Relaxed structures: Fm-3m CaS(100) on Pmc21 ScAlN2(110) [wurtzite (10-10)]

6 cells of CaS(100) on 3 of ScAlN2(110), with [011] along [1-11]; the film is strained by +4.7% and −1.0% in the plane and −0.5% along its normal. The learned potential PET-MAD placed the film on the substrate, for up to three pairs of terminations. DFT then relaxed up to 6 Å on each side of the interface, with the rest of the substrate held and the rest of the film rigid, and the same atoms of each slab alone.

The interface (42 Al, 42 Ca, 84 N, 42 S and 42 Sc atoms), relaxed in r2SCAN+rVV10:
252
Lattice="4.9339 6.7844 0 -9.8678 6.7844 0 0 0 51.2" pbc="T T F"
Sc -2.418 4.677 6.668
Sc 2.516 4.677 6.668
Sc -2.418 11.462 6.668
N -0.53 1.122 6.785
N -5.371 4.73 6.827
N -0.437 4.73 6.827
N -5.464 7.907 6.785
N -0.53 7.907 6.785
N -5.371 11.514 6.827
Al -7.2 8.007 7.15
Al -2.266 8.007 7.15
Al 2.668 8.007 7.15
N -7.933 6.409 7.601
Al -4.899 6.357 7.634
N -2.999 6.409 7.601
Al 0.035 6.357 7.634
N 1.935 6.409 7.601
Al -4.899 13.141 7.634
Sc -0.011 2.88 7.658
Sc -4.944 9.665 7.658
Sc -0.011 9.665 7.658
N -2.77 2.896 7.763
N -7.704 9.681 7.763
N -2.77 9.681 7.763
Sc -7.413 6.293 9.628
Sc -2.479 6.293 9.628
Sc 2.455 6.294 9.628
N -5.261 6.376 9.597
N -0.327 6.376 9.597
N 4.607 6.376 9.597
N -0.497 2.753 9.686
Al -2.368 2.873 9.68
N -5.431 9.538 9.686
N -0.497 9.538 9.686
Al -7.302 9.657 9.68
Al -2.368 9.657 9.68
N -7.898 8.082 10.49
N -2.964 8.082 10.49
N 1.97 8.082 10.49
Al 0.078 1.21 10.56
Sc -4.944 4.517 10.603
N -2.776 4.477 10.648
Sc -0.01 4.517 10.603
N 2.157 4.477 10.648
Al -4.856 7.995 10.56
Al 0.078 7.995 10.56
Sc -4.944 11.301 10.603
N -2.776 11.261 10.648
N -0.308 1.225 12.465
Al -2.375 4.495 12.533
Al 2.559 4.495 12.533
Sc -7.404 7.968 12.488
N -5.242 8.01 12.465
Sc -2.47 7.968 12.488
N -0.308 8.01 12.465
Sc 2.464 7.968 12.488
Al -2.375 11.279 12.533
N -5.431 4.391 12.591
N -0.497 4.391 12.591
N -5.431 11.176 12.591
N -2.964 2.951 13.401
N 1.97 2.951 13.401
N -2.964 9.735 13.401
Al 0.092 2.847 13.459
N -7.709 6.117 13.528
N -2.775 6.117 13.528
N 2.159 6.117 13.528
Sc -4.937 6.158 13.504
Sc -0.003 6.158 13.504
Al -4.842 9.631 13.459
Al 0.092 9.631 13.459
Sc -4.937 12.943 13.504
Sc -2.47 2.81 15.384
N -0.308 2.852 15.361
Al -7.309 6.121 15.43
Al -2.375 6.121 15.43
Al 2.559 6.121 15.43
Sc -7.404 9.594 15.384
N -5.242 9.636 15.361
Sc -2.47 9.594 15.384
N -0.308 9.636 15.361
N -5.431 6.018 15.488
N -0.497 6.018 15.488
N -5.431 12.802 15.488
N -2.964 4.577 16.297
N 1.97 4.577 16.297
N -2.964 11.361 16.297
Sc -0.003 1 16.4
Al -4.842 4.473 16.355
Al 0.092 4.473 16.355
N -7.709 7.743 16.424
N -2.775 7.743 16.424
N 2.159 7.743 16.424
Sc -4.937 7.785 16.4
Sc -0.003 7.785 16.4
Al -4.842 11.258 16.355
Sc -2.47 4.436 18.281
Sc 2.464 4.436 18.281
N -5.242 4.478 18.257
N -0.308 4.478 18.257
Al -7.309 7.748 18.326
Al -2.375 7.748 18.326
Al 2.559 7.748 18.326
Sc -2.47 11.221 18.281
N -5.242 11.262 18.257
N -0.497 0.86 18.384
N -5.431 7.644 18.384
N -0.497 7.644 18.384
N -7.898 6.203 19.193
N -2.964 6.203 19.193
N 1.97 6.203 19.193
N -2.775 2.585 19.32
Sc -0.003 2.627 19.297
Al -4.842 6.1 19.251
Al 0.092 6.1 19.251
N -7.709 9.37 19.32
Sc -4.937 9.411 19.297
N -2.775 9.37 19.32
Sc -0.003 9.411 19.297
Al -4.842 12.884 19.251
N -0.326 6.115 21.13
N -5.248 12.914 21.138
Al -2.383 2.581 21.214
Sc -7.413 6.098 21.2
Sc -2.489 6.116 21.198
Sc 2.46 6.089 21.192
N -5.244 6.169 21.154
Al -2.393 9.349 21.216
Al -7.309 9.415 21.213
N -0.494 2.516 21.29
N -0.5 9.249 21.272
N -5.428 9.305 21.292
Sc -4.922 4.292 22.032
Al 0.124 0.947 22.087
N -2.791 4.224 22.119
Sc -0.023 4.319 22.148
Al 0.072 7.692 22.128
N 1.955 7.836 22.123
N -7.879 7.887 22.081
N -2.835 10.973 22.078
N 2.144 4.236 22.228
Al -4.819 7.774 22.171
N -2.953 7.851 22.197
Sc -4.964 11.087 22.178
Al -2.415 10.979 23.941
N -0.261 0.937 23.984
N -5.484 4.103 23.962
Al -2.484 4.25 24.048
N -0.405 7.65 24.049
Sc 2.536 7.726 24.135
N -5.195 7.823 24.147
Sc -7.33 7.861 24.074
N -0.589 4.223 24.15
Al 2.56 4.301 24.195
N -5.429 11.055 24.203
Sc -2.616 7.713 24.301
Al 0.166 9.335 24.477
Al 0.129 2.624 24.57
N -7.561 5.917 24.618
N -3.061 2.705 24.916
Al -4.812 9.503 24.939
Sc -5.089 5.772 25.007
N -3.028 5.769 24.981
N 2.152 5.921 25.041
N 1.827 2.785 25.1
Sc 0.141 5.897 25.141
N -3.007 9.648 25.091
Sc -4.575 12.78 25.07
Ca -2.436 4.853 27.25
S -5.786 9.935 27.404
Ca -2.966 10.473 27.376
Ca 1.184 2.61 27.492
S -5.219 4.565 27.479
Ca 3.11 6.037 27.521
S -8.813 6.507 27.536
S -1.765 2.062 27.673
S 0.344 5.526 27.662
S -2.552 7.724 27.721
Ca 0.318 8.461 27.726
Ca -5.31 7.324 27.879
Ca -1.812 2.13 30.399
S 1.087 2.664 30.367
Ca -5.156 4.398 30.437
S -2.33 4.917 30.411
Ca 0.516 5.46 30.44
S 3.381 6.017 30.39
Ca -8.551 6.579 30.352
Ca -2.619 7.757 30.44
S 0.225 8.364 30.431
Ca -5.931 10.059 30.406
S -3.077 10.592 30.389
S -5.603 7.213 30.475
S -1.874 2.105 33.231
Ca 1.004 2.67 33.231
S -5.163 4.366 33.231
Ca -2.285 4.932 33.231
S 0.593 5.497 33.231
Ca 3.471 6.062 33.231
S -8.452 6.628 33.231
Ca -5.574 7.193 33.231
S -2.696 7.759 33.231
Ca 0.182 8.324 33.231
S -5.985 10.02 33.231
Ca -3.107 10.585 33.231
Ca -1.874 2.105 36.06
S 1.004 2.67 36.06
Ca -5.163 4.366 36.06
S -2.285 4.932 36.06
Ca 0.593 5.497 36.06
S 3.471 6.062 36.06
Ca -8.452 6.628 36.06
S -5.574 7.193 36.06
Ca -2.696 7.759 36.06
S 0.182 8.324 36.06
Ca -5.985 10.02 36.06
S -3.107 10.585 36.06
S -1.874 2.105 38.888
Ca 1.004 2.67 38.888
S -5.163 4.366 38.888
Ca -2.285 4.932 38.888
S 0.593 5.497 38.888
Ca 3.471 6.062 38.888
S -8.452 6.628 38.888
Ca -5.574 7.193 38.888
S -2.696 7.759 38.888
Ca 0.182 8.324 38.888
S -5.985 10.02 38.888
Ca -3.107 10.585 38.888
Ca -1.87 2.106 41.728
S 1.003 2.671 41.693
Ca -5.159 4.368 41.728
S -2.286 4.932 41.693
Ca 0.597 5.498 41.728
S 3.47 6.063 41.693
Ca -8.448 6.629 41.728
S -5.576 7.194 41.693
Ca -2.692 7.76 41.728
S 0.181 8.325 41.693
Ca -5.981 10.021 41.728
S -3.109 10.586 41.693
S -1.873 2.106 44.548
Ca 1.006 2.67 44.464
S -5.162 4.367 44.548
Ca -2.283 4.931 44.464
S 0.594 5.498 44.548
Ca 3.473 6.062 44.464
S -8.452 6.629 44.548
Ca -5.573 7.193 44.464
S -2.696 7.759 44.548
Ca 0.184 8.324 44.464
S -5.985 10.021 44.548
Ca -3.106 10.585 44.464

The strained slab of Fm-3m CaS(100) alone (42 Ca and 42 S atoms), relaxed in r2SCAN+rVV10:
84
Lattice="4.9339 6.7844 0 -9.8678 6.7844 0 0 0 30.24" pbc="T T F"
S -1.883 2.104 6.63
S -5.173 4.364 6.632
S 0.582 5.496 6.631
S -8.465 6.626 6.632
S -2.708 7.757 6.632
S -5.996 10.018 6.632
Ca 0.991 2.665 6.718
Ca -2.295 4.928 6.718
Ca 3.46 6.058 6.719
Ca -5.584 7.189 6.718
Ca 0.169 8.321 6.717
Ca -3.121 10.581 6.717
Ca -1.885 2.103 9.453
S 0.993 2.669 9.485
Ca -5.176 4.363 9.452
S -2.296 4.93 9.485
Ca 0.583 5.496 9.452
S 3.46 6.061 9.486
Ca -8.464 6.625 9.453
S -5.586 7.192 9.485
Ca -2.709 7.755 9.454
S 0.171 8.322 9.484
Ca -5.998 10.017 9.453
S -3.119 10.584 9.485
S -1.884 2.103 12.292
Ca 0.994 2.668 12.292
S -5.173 4.364 12.292
Ca -2.295 4.93 12.292
S 0.583 5.495 12.292
Ca 3.461 6.06 12.292
S -8.463 6.626 12.292
Ca -5.584 7.191 12.292
S -2.706 7.756 12.292
Ca 0.172 8.322 12.292
S -5.996 10.018 12.292
Ca -3.117 10.583 12.292
Ca -1.884 2.103 15.121
S 0.994 2.668 15.121
Ca -5.173 4.364 15.121
S -2.295 4.93 15.121
Ca 0.583 5.495 15.121
S 3.461 6.06 15.121
Ca -8.463 6.626 15.121
S -5.584 7.191 15.121
Ca -2.706 7.756 15.121
S 0.172 8.322 15.121
Ca -5.996 10.018 15.121
S -3.117 10.583 15.121
S -1.884 2.103 17.949
Ca 0.994 2.668 17.949
S -5.173 4.364 17.949
Ca -2.295 4.93 17.949
S 0.583 5.495 17.949
Ca 3.461 6.06 17.949
S -8.463 6.626 17.949
Ca -5.584 7.191 17.949
S -2.706 7.756 17.949
Ca 0.172 8.322 17.949
S -5.996 10.018 17.949
Ca -3.117 10.583 17.949
Ca -1.88 2.104 20.789
S 0.993 2.669 20.754
Ca -5.169 4.365 20.789
S -2.297 4.93 20.754
Ca 0.587 5.496 20.789
S 3.46 6.061 20.754
Ca -8.459 6.627 20.789
S -5.586 7.191 20.754
Ca -2.702 7.757 20.789
S 0.17 8.322 20.754
Ca -5.992 10.019 20.789
S -3.119 10.584 20.754
Ca 0.996 2.668 23.525
Ca -2.294 4.929 23.525
Ca 3.463 6.06 23.525
Ca -5.583 7.191 23.525
Ca 0.173 8.321 23.525
Ca -3.116 10.583 23.525
S -1.884 2.103 23.61
S -5.173 4.365 23.61
S 0.583 5.496 23.61
S -8.462 6.626 23.61
S -2.706 7.757 23.61
S -5.995 10.019 23.61
